Relaxed structures: Fd-3m MgAl2O4(100) on I-4 ZnGa2Se4(001)

2 cells of MgAl2O4(100) on 2 of ZnGa2Se4(001), with [001] along [110]; the film is strained by −2.9% and −2.9% in the plane and +3.2% along its normal. The learned potential PET-MAD placed the film on the substrate, for up to three pairs of terminations. DFT then relaxed up to 6 Å on each side of the interface, with the rest of the substrate held and the rest of the film rigid, and the same atoms of each slab alone.

The interface (36 Al, 16 Ga, 18 Mg, 72 O, 32 Se and 8 Zn atoms), relaxed in r2SCAN+rVV10:
182
Lattice="5.5327 5.5327 0 -5.5327 5.5327 0 0 0 53.76" pbc="T T F"
Se 2.216 3.913 6.732
Se -4.54 4.588 6.678
Se -1.926 2.103 6.848
Se -0.997 6.466 6.823
Zn 0.11 1.184 7.343
Ga -1.083 8.781 7.355
Ga 2.524 5.883 7.99
Ga -2.643 5.353 8.159
Se -4.093 6.89 9.546
Se -1.266 3.978 9.62
Se 4.04 4.359 9.63
Se 1.175 7.045 9.644
Ga -0.041 5.501 11.022
Zn 2.745 8.27 11.036
Zn 2.789 2.804 11.056
Ga -5.482 5.553 11.052
Se -4.096 4.238 12.488
Se 1.437 4.238 12.488
Se -1.437 6.827 12.488
Se 4.096 6.827 12.488
Ga 0 2.766 13.758
Ga 0 8.299 13.758
Se -1.472 4.204 15.028
Se 4.061 4.203 15.028
Se -4.061 6.862 15.028
Se 1.472 6.862 15.028
Zn 0 0 16.477
Ga -2.766 2.766 16.477
Ga 2.766 2.766 16.477
Zn 0 5.533 16.477
Se -1.329 1.472 17.926
Se 1.329 4.061 17.926
Se -1.329 7.004 17.926
Se 1.329 9.594 17.926
Ga -2.766 5.533 19.196
Ga 2.766 5.533 19.196
Se 1.295 1.437 20.466
Se -1.295 4.096 20.466
Se 1.295 6.97 20.466
Se -1.295 9.628 20.466
Zn -2.757 2.762 21.941
Zn 2.761 2.766 21.885
Ga 5.51 5.546 21.866
Ga 0.008 5.519 21.964
Se -4.119 4.319 23.291
Se 1.462 4.142 23.412
Se 4.12 6.764 23.374
Se -1.422 6.93 23.366
Ga -0.084 8.539 24.647
Ga 0.103 2.579 24.721
Se -1.662 4.161 25.371
Se 1.454 6.859 25.599
Se 4.147 4.227 26.237
Se 1.451 1.596 26.576
Zn -0.463 5.733 26.624
Ga -2.784 2.808 26.949
O 0.514 4.516 27.765
Al -0.151 8.618 27.869
O 1.466 9.299 27.855
O -1.494 2.035 28.037
Al 0.099 2.899 28.043
O -0.7 6.976 28.143
Mg -4.213 5.512 28.753
Mg 1.105 5.847 28.931
O 2.852 3.084 29.825
O -0.268 8.761 29.765
Al -1.56 1.734 29.924
O -0.19 3.077 29.879
Al -1.482 7.214 29.895
O -0.269 0.315 30.009
O -2.722 5.817 30.04
O -2.663 3.133 30.127
Al 3.96 4.465 30.143
O 2.715 5.861 30.075
Al -1.473 4.423 30.286
O -0.215 5.81 30.321
Mg 1.362 3.127 31.022
Mg 1.23 8.675 31.029
O -1.489 1.572 31.937
O -1.523 7.168 31.936
O 4.023 4.632 31.968
Al -0.112 0.374 32.082
O -1.515 4.653 32.097
Al -2.893 5.918 32.124
Al 2.628 5.916 32.115
O 1.26 1.634 32.235
O -4.285 4.648 32.238
Al -0.122 5.914 32.159
O 1.28 4.623 32.272
O 1.256 7.184 32.265
Mg -1.514 3.064 33.154
Mg -1.512 8.65 33.155
O -0.007 0.372 34.05
O -3.011 5.912 34.052
O -0.007 5.905 34.05
O 2.522 5.912 34.052
Al 1.257 1.759 34.199
Al -4.275 4.526 34.198
Al 1.258 4.526 34.198
Al 1.257 7.291 34.199
O -3.011 3.145 34.345
O -0.006 3.139 34.345
O 2.522 3.145 34.345
O -0.006 8.672 34.345
Mg -1.508 5.907 35.238
Mg 4.024 5.907 35.238
O 1.261 1.877 36.133
O -4.279 4.404 36.132
O 1.253 4.404 36.132
O 1.261 7.41 36.133
Al -2.892 3.141 36.278
Al -0.126 3.14 36.278
Al 2.641 3.141 36.278
Al -0.126 8.673 36.278
O -1.506 1.876 36.425
O -1.512 4.405 36.425
O 4.021 4.405 36.425
O -1.506 7.409 36.425
Mg -4.275 5.906 37.319
Mg 1.258 5.906 37.319
O -2.773 3.138 38.21
O -0.244 3.145 38.211
O 2.76 3.138 38.21
O -0.244 8.678 38.211
Al -1.509 1.759 38.358
Al -1.509 4.525 38.358
Al 4.024 4.525 38.358
Al -1.509 7.292 38.358
O -0.245 0.379 38.505
O -2.773 5.905 38.505
O -0.245 5.912 38.505
O 2.76 5.905 38.505
Mg 1.258 3.141 39.397
Mg 1.258 8.674 39.397
O -1.513 1.638 40.291
O -1.506 4.643 40.292
O 4.027 4.643 40.292
O -1.513 7.171 40.291
Al -0.125 0.375 40.437
Al -2.892 5.906 40.438
Al -0.125 5.908 40.437
Al 2.64 5.906 40.438
O 1.254 1.639 40.585
O -4.273 4.642 40.585
O 1.26 4.642 40.585
O 1.254 7.172 40.585
Mg -1.567 3.136 41.473
Mg -1.567 8.669 41.473
O -0.012 0.37 42.366
O -3.004 5.907 42.38
O -0.012 5.902 42.366
O 2.529 5.907 42.38
Al 1.251 1.763 42.514
Al -4.255 4.541 42.503
Al 1.278 4.541 42.503
Al 1.251 7.295 42.514
O -0.023 3.209 42.602
O -0.023 8.742 42.602
O -3.046 3.159 42.696
O 2.487 3.159 42.696
Mg -1.506 5.761 43.586
Mg 4.026 5.761 43.586
O 1.147 1.855 44.367
Al -0.203 3.18 44.416
O 1.147 7.388 44.367
Al -0.203 8.713 44.416
O -1.425 1.821 44.702
O -4.34 4.38 44.679
O 1.193 4.38 44.679
O -1.425 7.353 44.702
Al -2.986 3.046 44.782
Al 2.547 3.046 44.782
O -1.597 4.264 44.821
O 3.936 4.264 44.821
Mg -4.387 6.094 45.866
Mg 1.146 6.094 45.866
Al -1.57 6.925 46.448
Al 3.963 6.925 46.448
O -3.119 7.606 46.512
O 2.413 7.606 46.512
O -0.261 0.655 47.105
O -0.261 6.188 47.105

The strained slab of Fd-3m MgAl2O4(100) alone (36 Al, 18 Mg and 72 O atoms), relaxed in r2SCAN+rVV10:
126
Lattice="5.5327 5.5327 0 -5.5327 5.5327 0 0 0 33.6" pbc="T T F"
O 0.955 4.37 7.009
O 0.955 9.903 7.008
O -0.484 1.522 7.606
Al 0.186 3.074 7.642
O -0.484 7.055 7.606
Al 0.185 8.606 7.642
Mg -4.481 5.785 8.231
Mg 1.052 5.785 8.231
Al -1.431 1.653 9.332
O -2.64 3.046 9.293
O 2.892 3.046 9.293
Al -1.431 7.185 9.332
O -0.204 3.215 9.405
O -0.204 8.748 9.405
O -2.771 5.833 9.454
O 2.762 5.833 9.455
O -0.237 0.254 9.746
Al -1.561 4.439 9.701
Al 3.971 4.438 9.701
O -0.237 5.787 9.746
Mg 1.388 3.137 10.517
Mg 1.388 8.67 10.517
O -1.539 1.596 11.419
O -1.539 7.129 11.419
O -1.587 4.619 11.516
O 3.946 4.619 11.516
Al -0.144 0.361 11.601
Al -2.924 5.922 11.606
Al -0.144 5.894 11.601
Al 2.608 5.922 11.606
O 1.241 1.642 11.734
O -4.286 4.628 11.75
O 1.247 4.628 11.75
O 1.241 7.175 11.734
Mg -1.521 3.074 12.643
Mg -1.521 8.607 12.643
O -0.023 0.366 13.535
O -3.026 5.906 13.537
O -0.023 5.899 13.535
O 2.506 5.906 13.537
Al 1.241 1.753 13.684
Al -4.291 4.52 13.683
Al 1.242 4.52 13.683
Al 1.241 7.286 13.684
O -3.027 3.14 13.83
O -0.022 3.133 13.83
O 2.506 3.14 13.83
O -0.022 8.666 13.83
Mg -1.524 5.902 14.723
Mg 4.008 5.902 14.723
O 1.245 1.871 15.617
O -4.295 4.399 15.617
O 1.238 4.399 15.617
O 1.245 7.404 15.617
Al -2.908 3.136 15.763
Al -0.142 3.134 15.763
Al 2.625 3.136 15.763
Al -0.142 8.667 15.763
O -1.522 1.871 15.91
O -1.528 4.4 15.91
O 4.005 4.4 15.91
O -1.522 7.403 15.91
Mg -4.291 5.901 16.804
Mg 1.242 5.901 16.804
O -2.789 3.133 17.695
O -0.26 3.14 17.696
O 2.744 3.133 17.695
O -0.26 8.672 17.696
Al -1.525 1.754 17.843
Al -1.525 4.519 17.843
Al 4.008 4.519 17.843
Al -1.525 7.286 17.843
O -0.261 0.373 17.989
O -2.788 5.9 17.99
O -0.26 5.906 17.989
O 2.744 5.9 17.99
Mg 1.242 3.135 18.882
Mg 1.242 8.668 18.882
O -1.529 1.633 19.776
O -1.521 4.638 19.777
O 4.011 4.638 19.777
O -1.529 7.165 19.776
Al -0.141 0.369 19.922
Al -2.908 5.901 19.923
Al -0.141 5.902 19.922
Al 2.625 5.901 19.923
O 1.239 1.633 20.07
O -4.288 4.637 20.07
O 1.244 4.637 20.07
O 1.239 7.166 20.07
Mg -1.583 3.131 20.958
Mg -1.583 8.663 20.958
O -0.028 0.364 21.851
O -3.019 5.902 21.865
O -0.028 5.897 21.851
O 2.513 5.902 21.865
Al 1.235 1.757 21.998
Al -4.271 4.535 21.988
Al 1.262 4.535 21.988
Al 1.235 7.29 21.998
O -0.039 3.204 22.087
O -0.039 8.736 22.087
O -3.062 3.154 22.181
O 2.471 3.154 22.181
Mg -1.522 5.755 23.071
Mg 4.011 5.755 23.071
O 1.131 1.85 23.852
Al -0.219 3.174 23.901
O 1.131 7.383 23.852
Al -0.219 8.707 23.901
O -1.441 1.815 24.186
O -4.356 4.375 24.163
O 1.177 4.375 24.163
O -1.441 7.348 24.186
Al -3.002 3.041 24.267
Al 2.531 3.041 24.267
O -1.613 4.258 24.306
O 3.92 4.258 24.306
Mg -4.403 6.088 25.351
Mg 1.13 6.088 25.351
Al -1.585 6.92 25.933
Al 3.947 6.92 25.933
O -3.135 7.6 25.997
O 2.398 7.6 25.997
O -0.277 0.649 26.59
O -0.277 6.182 26.59

The interface (36 Al, 16 Ga, 18 Mg, 72 O, 32 Se and 8 Zn atoms), relaxed in r2SCAN+rVV10:
182
Lattice="5.5327 5.5327 0 -5.5327 5.5327 0 0 0 53.76" pbc="T T F"
Se -1.378 4.205 6.693
Se -4.153 6.859 6.694
Ga 2.783 5.561 6.778
Se 1.196 7.089 6.889
Se -1.2 9.527 6.89
Zn 2.554 2.568 8.308
Zn -2.559 2.982 8.314
Ga -0.213 5.385 8.291
Ga -5.312 5.685 8.298
Se 1.421 4.256 9.723
Se 4.109 6.813 9.719
Se -4.074 4.233 9.776
Se -1.457 6.838 9.764
Ga 0 2.767 11.028
Ga -0.002 8.298 11.021
Se -1.472 4.204 12.282
Se 4.061 4.203 12.282
Se -4.061 6.862 12.282
Se 1.472 6.862 12.282
Zn 0 0 13.732
Ga -2.766 2.766 13.732
Ga 2.766 2.766 13.732
Zn 0 5.533 13.732
Se -1.329 1.472 15.181
Se 1.329 4.061 15.181
Se -1.329 7.004 15.181
Se 1.329 9.594 15.181
Ga -2.766 5.533 16.451
Ga 2.766 5.533 16.451
Se 1.295 1.437 17.721
Se -1.295 4.096 17.721
Se 1.295 6.97 17.721
Se -1.295 9.628 17.721
Ga 0 0 19.17
Zn -2.766 2.766 19.17
Zn 2.766 2.766 19.17
Ga 0 5.533 19.17
Se -4.096 4.238 20.619
Se 1.437 4.238 20.619
Se -1.437 6.827 20.619
Se 4.096 6.827 20.619
Ga -0.016 2.777 21.871
Ga 0.019 8.287 21.904
Se -1.491 4.219 23.128
Se 4.016 4.209 23.099
Se 1.513 6.816 23.152
Se -4.161 6.869 23.213
Ga 2.731 2.798 24.574
Zn 0.097 5.337 24.581
Zn 5.243 5.715 24.646
Ga 2.746 8.307 24.603
Se 1.062 9.579 25.841
Se -1.282 6.876 25.879
Se 1.818 4.439 26.071
Se -1.267 1.831 26.215
Ga -2.937 5.498 26.867
O -3.933 6.886 27.576
Al 2.382 2.903 27.843
O 1.236 7.139 27.793
O -2.123 4.24 27.996
Al 2.511 8.19 28
O -1.575 8.96 28.264
Mg -0.36 7.325 28.73
Mg 0.275 1.521 29.041
O 1.856 2.882 29.616
O 2.299 8.571 29.844
Al 3.82 4.283 29.874
Al -1.877 4.395 29.876
O 2.361 5.33 29.893
O -3.296 5.529 30.019
O -0.461 5.633 30.032
O -0.561 3.065 30.056
Al 0.89 4.354 30.117
O 5.146 5.534 30.08
O -0.338 8.534 30.307
Al 1.007 9.811 30.303
Mg 2.266 6.952 30.932
Mg -3.226 7.113 31.051
O -1.732 4.324 31.919
O 0.753 4.288 31.947
O 3.793 4.276 31.924
Al -0.543 2.913 32.047
Al -0.504 5.702 32.083
Al 5.015 5.688 32.117
Al -0.473 8.441 32.143
O 0.774 9.859 32.099
O 0.75 1.554 32.212
O 3.747 7.057 32.215
O 0.802 7.039 32.255
O -1.757 7.077 32.255
Mg 2.283 4.312 33.123
Mg -3.184 4.306 33.159
O -0.498 2.802 34.034
O -0.505 5.806 34.035
O 5.028 5.806 34.035
O -0.498 8.335 34.034
Al 0.881 1.538 34.182
Al -1.884 7.07 34.182
Al 0.881 7.07 34.182
Al 3.648 7.07 34.182
O 2.268 2.801 34.329
O -3.271 5.806 34.329
O 2.262 5.806 34.329
O 2.268 8.334 34.329
Mg -0.5 4.303 35.221
Mg -0.5 9.836 35.221
O 1.002 1.542 36.115
O -2.003 7.067 36.116
O 1.003 7.074 36.115
O 3.53 7.067 36.116
Al 2.267 2.921 36.262
Al -3.267 5.687 36.261
Al 2.266 5.687 36.261
Al 2.267 8.454 36.262
O -2.002 4.301 36.409
O 1.002 4.307 36.409
O 3.531 4.301 36.409
O 1.002 9.839 36.409
Mg -0.499 1.537 37.302
Mg -0.499 7.07 37.302
O 2.262 3.039 38.195
O -3.264 5.568 38.194
O 2.269 5.568 38.194
O 2.262 8.572 38.195
Al -1.885 4.304 38.341
Al 0.882 4.304 38.342
Al 3.648 4.304 38.341
Al 0.882 9.837 38.342
O -0.505 3.04 38.488
O -0.498 5.568 38.488
O 5.034 5.568 38.488
O -0.505 8.572 38.488
Mg -3.267 7.07 39.381
Mg 2.266 7.07 39.381
O -1.764 4.308 40.275
O 0.764 4.301 40.276
O 3.769 4.308 40.275
O 0.764 9.833 40.276
Al -0.501 2.92 40.421
Al -0.499 5.687 40.422
Al 5.033 5.687 40.422
Al -0.501 8.453 40.421
O 0.765 1.535 40.568
O -1.765 7.073 40.568
O 0.765 7.068 40.568
O 3.768 7.073 40.568
Mg -3.262 4.362 41.456
Mg 2.271 4.362 41.456
O -0.495 2.807 42.35
O -0.495 8.34 42.35
O -0.5 5.799 42.364
O 5.032 5.799 42.364
Al 0.866 1.517 42.486
Al 0.866 7.05 42.486
Al -1.888 7.077 42.497
Al 3.644 7.077 42.497
O 2.198 2.818 42.586
O 2.198 8.351 42.586
O -3.285 5.841 42.679
O 2.248 5.841 42.679
Mg -0.354 4.301 43.57
Mg -0.354 9.834 43.57
Al 2.227 2.998 44.4
O -1.981 7.181 44.351
O 3.552 7.181 44.351
Al 2.227 8.53 44.4
O 1.027 1.602 44.662
O -1.946 4.22 44.685
O 3.586 4.22 44.685
O 1.027 7.135 44.662
O -4.389 4.392 44.804
O 1.143 4.392 44.804
Al -3.172 5.781 44.765
Al 2.361 5.781 44.765
Mg -0.687 1.649 45.849
Mg -0.687 7.182 45.849
Al -1.518 4.364 46.432
Al 4.015 4.364 46.432
O -2.199 5.914 46.495
O 3.334 5.914 46.495
O -0.781 3.056 47.089
O -0.781 8.589 47.089
